Relaxed surfaces of CoSi (P213)

Miller indices refer to the conventional cell with roughly a = 4.4 Å. A slab's termination, or an adsorbate's site, needn't be the most stable one. Unless it was free, the lattice is the bulk crystal's, which may come from another functional.

A (100) slab (8 Co and 8 Si atoms), relaxed in RPBE:
16
Lattice="4.458 0 0 0 4.458 0 0 0 21.6449" pbc="T T F"
Si 1.724 1.839 7.119
Co 3.966 2.65 7.159
Si 4.022 0.418 7.754
Co 1.754 4.026 7.965
Co 2.677 1.748 9.276
Si 0.408 2.642 9.291
Si 2.65 4.036 10.108
Co 0.463 0.473 10.167
Si 1.808 1.807 11.537
Co 3.995 2.702 11.478
Si 4.05 0.413 12.354
Co 1.781 3.977 12.369
Co 2.704 1.797 13.68
Si 0.436 2.647 13.891
Co 0.492 0.421 14.486
Si 2.734 4.068 14.526

A (100) slab with H added as an adsorbate (16 Co, 1 H and 16 Si atoms), relaxed in RPBE with the first 16 atoms held:
33
Lattice="4.458 4.458 0 -4.458 4.458 0 0 0 21.6449" pbc="T T F"
Si 1.724 1.839 5.869
Co -0.492 2.65 5.909
Si 1.724 6.297 5.869
Co -0.492 7.108 5.909
Si -0.436 4.876 6.504
Si 4.022 4.876 6.504
Co -2.704 4.026 6.715
Co 1.754 4.026 6.715
Si 0.408 2.642 8.041
Co -1.781 6.206 8.026
Co 2.677 6.206 8.026
Si 0.408 7.1 8.041
Co 0.463 0.473 8.917
Si -1.808 4.036 8.858
Si 2.65 4.036 8.858
Co 0.463 4.931 8.917
Co -0.467 2.7 10.219
Co -0.463 7.161 10.224
Si -2.648 6.266 10.288
Si 1.803 6.265 10.287
Co -2.671 3.979 11.121
Co 1.769 3.98 11.135
Si -0.407 4.87 11.113
Si 4.051 4.864 11.098
Co -1.753 1.792 12.413
Co -1.753 6.257 12.432
Si 0.418 2.638 12.606
Si 0.436 7.094 12.632
Co -3.974 4.87 13.235
Si -1.728 4.074 13.297
Si 2.725 4.071 13.315
Co 0.487 4.865 13.327
H 1.477 4.231 14.488

A (100) slab with H added as an adsorbate (16 Co, 1 H and 16 Si atoms), relaxed in RPBE with the first 16 atoms held:
33
Lattice="4.458 4.458 0 -4.458 4.458 0 0 0 21.6449" pbc="T T F"
Si 1.724 1.839 5.869
Co -0.492 2.65 5.909
Si 1.724 6.297 5.869
Co -0.492 7.108 5.909
Si -0.436 4.876 6.504
Si 4.022 4.876 6.504
Co -2.704 4.026 6.715
Co 1.754 4.026 6.715
Si 0.408 2.642 8.041
Co -1.781 6.206 8.026
Co 2.677 6.206 8.026
Si 0.408 7.1 8.041
Co 0.463 0.473 8.917
Si -1.808 4.036 8.858
Si 2.65 4.036 8.858
Co 0.463 4.931 8.917
Co -0.465 2.7 10.22
Co -0.464 7.163 10.223
Si 1.805 1.81 10.279
Si 1.809 6.265 10.297
Co -2.677 3.97 11.12
Co 1.778 3.991 11.111
Si -0.405 4.866 11.112
Si 4.045 4.867 11.116
Co -1.752 6.252 12.398
Co -1.747 1.816 12.46
Si 0.47 2.637 12.624
Si 0.426 7.102 12.653
Co -3.945 4.875 13.248
Si -1.706 4.087 13.299
Si 2.733 4.06 13.308
Co 0.505 4.854 13.295
H -0.388 4.439 14.523

A (100) slab with H added as an adsorbate (16 Co, 1 H and 16 Si atoms), relaxed in RPBE with the first 16 atoms held:
33
Lattice="4.458 4.458 0 -4.458 4.458 0 0 0 21.6449" pbc="T T F"
Si 1.724 1.839 5.869
Co -0.492 2.65 5.909
Si 1.724 6.297 5.869
Co -0.492 7.108 5.909
Si -0.436 4.876 6.504
Si 4.022 4.876 6.504
Co -2.704 4.026 6.715
Co 1.754 4.026 6.715
Si 0.408 2.642 8.041
Co -1.781 6.206 8.026
Co 2.677 6.206 8.026
Si 0.408 7.1 8.041
Co 0.463 0.473 8.917
Si -1.808 4.036 8.858
Si 2.65 4.036 8.858
Co 0.463 4.931 8.917
Co -0.466 2.703 10.224
Co -0.465 7.15 10.228
Si -2.649 6.259 10.299
Si 1.8 6.266 10.287
Co -2.673 3.981 11.119
Co 1.782 3.969 11.119
Si -0.416 4.886 11.098
Si 4.051 4.861 11.095
Co -1.749 1.784 12.414
Co -1.75 6.268 12.487
Si 0.385 2.696 12.599
Si 0.446 7.129 12.665
Co -3.926 4.924 13.232
Co 0.48 4.887 13.223
Si -1.702 4.025 13.276
Si 2.742 4.088 13.281
H 1.595 1.637 13.762

A (100) slab with S added as an adsorbate (16 Co, 1 S and 16 Si atoms), relaxed in RPBE with the first 16 atoms held:
33
Lattice="4.458 4.458 0 -4.458 4.458 0 0 0 21.6449" pbc="T T F"
Si 1.724 1.839 5.869
Co -0.492 2.65 5.909
Si 1.724 6.297 5.869
Co -0.492 7.108 5.909
Si -0.436 4.876 6.504
Si 4.022 4.876 6.504
Co -2.704 4.026 6.715
Co 1.754 4.026 6.715
Si 0.408 2.642 8.041
Co -1.781 6.206 8.026
Co 2.677 6.206 8.026
Si 0.408 7.1 8.041
Co 0.463 0.473 8.917
Si -1.808 4.036 8.858
Si 2.65 4.036 8.858
Co 0.463 4.931 8.917
Co -0.459 2.697 10.219
Co -0.478 7.146 10.24
Si -2.648 6.256 10.312
Si 1.802 6.266 10.278
Co -2.665 3.993 11.107
Co 1.773 3.972 11.143
Si -0.411 4.863 11.117
Si 4.038 4.871 11.078
Co -1.766 1.786 12.422
Si 0.416 2.654 12.622
Co -1.738 6.197 12.554
Si 0.428 7.113 12.58
Co -4.029 4.867 13.191
Si -1.894 3.879 13.308
Si 2.731 4.058 13.296
Co 0.554 4.9 13.277
S -1.051 5.277 14.714

A (100) slab with S added as an adsorbate (16 Co, 1 S and 16 Si atoms), relaxed in RPBE with the first 16 atoms held:
33
Lattice="4.458 4.458 0 -4.458 4.458 0 0 0 21.6449" pbc="T T F"
Si 1.724 1.839 5.869
Co -0.492 2.65 5.909
Si 1.724 6.297 5.869
Co -0.492 7.108 5.909
Si -0.436 4.876 6.504
Si 4.022 4.876 6.504
Co -2.704 4.026 6.715
Co 1.754 4.026 6.715
Si 0.408 2.642 8.041
Co -1.781 6.206 8.026
Co 2.677 6.206 8.026
Si 0.408 7.1 8.041
Co 0.463 0.473 8.917
Si -1.808 4.036 8.858
Si 2.65 4.036 8.858
Co 0.463 4.931 8.917
Co -0.462 2.712 10.209
Co -0.474 7.174 10.215
Si 1.796 1.824 10.287
Si 1.808 6.255 10.3
Si -0.408 0.423 11.087
Co -2.692 3.965 11.101
Si -0.421 4.868 11.104
Co 1.751 3.981 11.2
Co -1.728 1.79 12.438
Co -1.741 6.235 12.391
Si 0.428 7.105 12.619
Si 0.446 2.651 12.719
Co -3.958 4.881 13.223
Si -1.772 4.049 13.259
Si 2.803 4.072 13.357
Co 0.392 4.917 13.361
S 1.335 3.617 14.903

A (110) slab (12 Co and 12 Si atoms), relaxed in RPBE:
24
Lattice="4.458 0 0 0 6.3046 0 0 0 23.0762" pbc="T T F"
Si 1.763 0.154 7.067
Si 2.699 2.611 7.621
Co 3.969 0.695 7.663
Co 0.521 3.084 8.314
Co 2.681 4.766 8.468
Si 0.404 5.275 9.006
Co 1.75 0.902 9.264
Si 4.038 1.581 9.776
Si 1.819 3.18 10.157
Si 2.648 5.707 10.736
Co 3.981 3.836 10.762
Co 0.475 6.299 11.402
Co 2.704 1.581 11.675
Si 0.419 2.174 12.34
Co 1.752 4.045 12.314
Si 4.048 4.7 12.919
Si 1.809 6.299 13.3
Co 3.979 0.674 13.812
Si 2.633 2.605 14.07
Co 0.452 3.115 14.608
Co 2.75 4.797 14.762
Co 1.74 0.881 15.413
Si 0.47 5.27 15.455
Si 3.992 1.422 16.009

A (110) slab with H added as an adsorbate (24 Co, 1 H and 24 Si atoms), relaxed in RPBE with the first 24 atoms held:
49
Lattice="4.458 6.3046 0 -4.458 6.3046 0 0 0 23.0762" pbc="T T F"
Si -2.695 6.458 5.817
Si 1.763 6.458 5.817
Co -0.489 0.695 6.413
Si -1.759 2.611 6.371
Co -0.489 7 6.413
Si -1.759 8.916 6.371
Co 0.521 3.084 7.064
Co 0.521 9.388 7.064
Co -1.777 4.766 7.218
Co 2.681 4.766 7.218
Si 0.404 5.275 7.756
Si 0.404 11.58 7.756
Co -2.708 7.206 8.014
Co 1.75 7.206 8.014
Si -0.42 1.581 8.526
Si -0.42 7.886 8.526
Si 1.819 3.18 8.907
Si 1.819 9.485 8.907
Co -0.477 3.836 9.512
Si -1.81 5.707 9.486
Si 2.648 5.707 9.486
Co -0.477 10.14 9.512
Co -3.983 6.299 10.152
Co 0.475 6.299 10.152
Co -1.754 7.887 10.427
Co 2.702 7.887 10.427
Si 0.416 2.172 11.085
Co -2.706 4.048 11.062
Co 1.749 4.041 11.068
Si 0.418 8.479 11.089
Si -0.412 4.707 11.666
Si -0.407 11.007 11.667
Si -2.642 6.298 12.048
Si 1.813 6.3 12.049
Co -0.469 6.981 12.577
Co 3.978 6.982 12.577
Si -1.83 2.604 12.801
Si -1.818 8.914 12.813
Co 0.453 3.141 13.352
Co 0.452 9.433 13.351
Co -1.705 4.795 13.51
Co 2.75 4.802 13.501
Si 0.47 5.273 14.213
Co -2.685 7.18 14.172
Co 1.728 7.185 14.194
Si 0.473 11.577 14.201
Si -0.358 1.488 14.713
Si -0.463 7.757 14.764
H 2.728 7.518 15.543

A (110) slab with H added as an adsorbate (24 Co, 1 H and 24 Si atoms), relaxed in RPBE with the first 24 atoms held:
49
Lattice="4.458 6.3046 0 -4.458 6.3046 0 0 0 23.0762" pbc="T T F"
Si -2.695 6.458 5.817
Si 1.763 6.458 5.817
Co -0.489 0.695 6.413
Si -1.759 2.611 6.371
Co -0.489 7 6.413
Si -1.759 8.916 6.371
Co 0.521 3.084 7.064
Co 0.521 9.388 7.064
Co -1.777 4.766 7.218
Co 2.681 4.766 7.218
Si 0.404 5.275 7.756
Si 0.404 11.58 7.756
Co -2.708 7.206 8.014
Co 1.75 7.206 8.014
Si -0.42 1.581 8.526
Si -0.42 7.886 8.526
Si 1.819 3.18 8.907
Si 1.819 9.485 8.907
Co -0.477 3.836 9.512
Si -1.81 5.707 9.486
Si 2.648 5.707 9.486
Co -0.477 10.14 9.512
Co -3.983 6.299 10.152
Co 0.475 6.299 10.152
Co -1.754 7.887 10.426
Co 2.703 7.884 10.428
Si 0.422 2.177 11.081
Co -2.713 4.042 11.067
Co 1.763 4.049 11.078
Si 0.416 8.475 11.093
Si -0.418 4.701 11.656
Si -0.41 11.009 11.675
Si -2.649 6.306 12.047
Si 1.818 6.296 12.04
Co -0.467 0.684 12.562
Co -0.472 6.968 12.568
Si -1.828 2.587 12.816
Si -1.82 8.902 12.824
Co 0.456 3.136 13.34
Co 0.456 9.401 13.366
Co -1.731 4.782 13.496
Co 2.749 4.806 13.54
Si 0.405 5.268 14.168
Co 1.75 7.12 14.197
Co -2.725 7.183 14.168
Si 0.492 11.56 14.194
Si -0.44 1.517 14.757
Si -0.479 7.744 14.769
H 2.543 5.858 14.875

A (110) slab with H added as an adsorbate (24 Co, 1 H and 24 Si atoms), relaxed in RPBE with the first 24 atoms held:
49
Lattice="4.458 6.3046 0 -4.458 6.3046 0 0 0 23.0762" pbc="T T F"
Si -2.695 6.458 5.817
Si 1.763 6.458 5.817
Co -0.489 0.695 6.413
Si -1.759 2.611 6.371
Co -0.489 7 6.413
Si -1.759 8.916 6.371
Co 0.521 3.084 7.064
Co 0.521 9.388 7.064
Co -1.777 4.766 7.218
Co 2.681 4.766 7.218
Si 0.404 5.275 7.756
Si 0.404 11.58 7.756
Co -2.708 7.206 8.014
Co 1.75 7.206 8.014
Si -0.42 1.581 8.526
Si -0.42 7.886 8.526
Si 1.819 3.18 8.907
Si 1.819 9.485 8.907
Co -0.477 3.836 9.512
Si -1.81 5.707 9.486
Si 2.648 5.707 9.486
Co -0.477 10.14 9.512
Co -3.983 6.299 10.152
Co 0.475 6.299 10.152
Co -1.758 7.885 10.43
Co 2.705 7.888 10.436
Si 0.42 2.172 11.093
Co -2.714 4.049 11.058
Co 1.751 4.05 11.068
Si 0.411 8.48 11.088
Si -0.406 4.712 11.658
Si -0.424 11.006 11.656
Si -2.651 6.315 12.066
Si 1.811 6.311 12.058
Co -0.463 0.675 12.597
Co -0.475 6.993 12.579
Si -1.839 2.611 12.781
Si -1.829 8.906 12.835
Co 0.455 3.14 13.342
Co 0.44 9.427 13.357
Co -1.696 4.798 13.484
Co 2.747 4.803 13.516
Si 0.481 5.288 14.197
Co -2.777 7.191 14.245
Co 1.727 7.218 14.175
Si 0.465 11.567 14.153
Si -0.537 1.587 14.745
Si -0.483 7.75 14.77
H -3.191 6.204 15.441

A (110) slab with S added as an adsorbate (24 Co, 1 S and 24 Si atoms), relaxed in RPBE with the first 24 atoms held:
49
Lattice="4.458 6.3046 0 -4.458 6.3046 0 0 0 23.0762" pbc="T T F"
Si -2.695 6.458 5.817
Si 1.763 6.458 5.817
Co -0.489 0.695 6.413
Si -1.759 2.611 6.371
Co -0.489 7 6.413
Si -1.759 8.916 6.371
Co 0.521 3.084 7.064
Co 0.521 9.388 7.064
Co -1.777 4.766 7.218
Co 2.681 4.766 7.218
Si 0.404 5.275 7.756
Si 0.404 11.58 7.756
Co -2.708 7.206 8.014
Co 1.75 7.206 8.014
Si -0.42 1.581 8.526
Si -0.42 7.886 8.526
Si 1.819 3.18 8.907
Si 1.819 9.485 8.907
Co -0.477 3.836 9.512
Si -1.81 5.707 9.486
Si 2.648 5.707 9.486
Co -0.477 10.14 9.512
Co -3.983 6.299 10.152
Co 0.475 6.299 10.152
Co -1.75 7.884 10.426
Co 2.706 7.883 10.435
Si 0.413 2.167 11.091
Co -2.707 4.048 11.06
Co 1.746 4.041 11.062
Si 0.423 8.479 11.079
Si -0.412 4.702 11.658
Si -0.412 11.018 11.667
Si -2.638 6.293 12.027
Si 1.807 6.319 12.077
Co -0.485 0.7 12.635
Co -0.457 6.981 12.568
Si -1.811 8.919 12.775
Si 2.617 8.889 12.822
Co 0.475 3.143 13.344
Co 0.448 9.438 13.328
Co -1.725 4.78 13.493
Co 2.738 4.799 13.496
Co -2.666 7.174 14.125
Si 0.424 5.259 14.195
Si 0.475 11.581 14.175
Co 1.614 7.165 14.276
Si -0.226 1.551 14.813
Si -0.533 7.795 14.758
S 2.732 7.497 16.207

A (110) slab with S added as an adsorbate (24 Co, 1 S and 24 Si atoms), relaxed in RPBE with the first 24 atoms held:
49
Lattice="4.458 6.3046 0 -4.458 6.3046 0 0 0 23.0762" pbc="T T F"
Si -2.695 6.458 5.817
Si 1.763 6.458 5.817
Co -0.489 0.695 6.413
Si -1.759 2.611 6.371
Co -0.489 7 6.413
Si -1.759 8.916 6.371
Co 0.521 3.084 7.064
Co 0.521 9.388 7.064
Co -1.777 4.766 7.218
Co 2.681 4.766 7.218
Si 0.404 5.275 7.756
Si 0.404 11.58 7.756
Co -2.708 7.206 8.014
Co 1.75 7.206 8.014
Si -0.42 1.581 8.526
Si -0.42 7.886 8.526
Si 1.819 3.18 8.907
Si 1.819 9.485 8.907
Co -0.477 3.836 9.512
Si -1.81 5.707 9.486
Si 2.648 5.707 9.486
Co -0.477 10.14 9.512
Co -3.983 6.299 10.152
Co 0.475 6.299 10.152
Co -1.755 7.889 10.434
Co 2.698 7.881 10.43
Si 0.414 2.172 11.068
Co -2.713 4.047 11.063
Co 1.765 4.055 11.078
Si 0.41 8.472 11.09
Si -0.422 4.703 11.652
Si -0.415 11.019 11.672
Si -2.647 6.311 12.052
Si 1.792 6.309 12.082
Co -0.465 0.666 12.563
Co -0.47 6.967 12.615
Si -1.829 8.904 12.786
Si 2.627 8.891 12.776
Co 0.438 3.133 13.277
Co 0.455 9.434 13.327
Co -1.74 4.775 13.504
Co 2.706 4.779 13.56
Si 0.366 5.216 14.239
Co -2.732 7.209 14.179
Co 1.726 7.245 14.23
Si 0.477 11.587 14.163
Si -0.452 1.555 14.708
Si -0.513 7.888 14.759
S 1.97 5.487 15.657
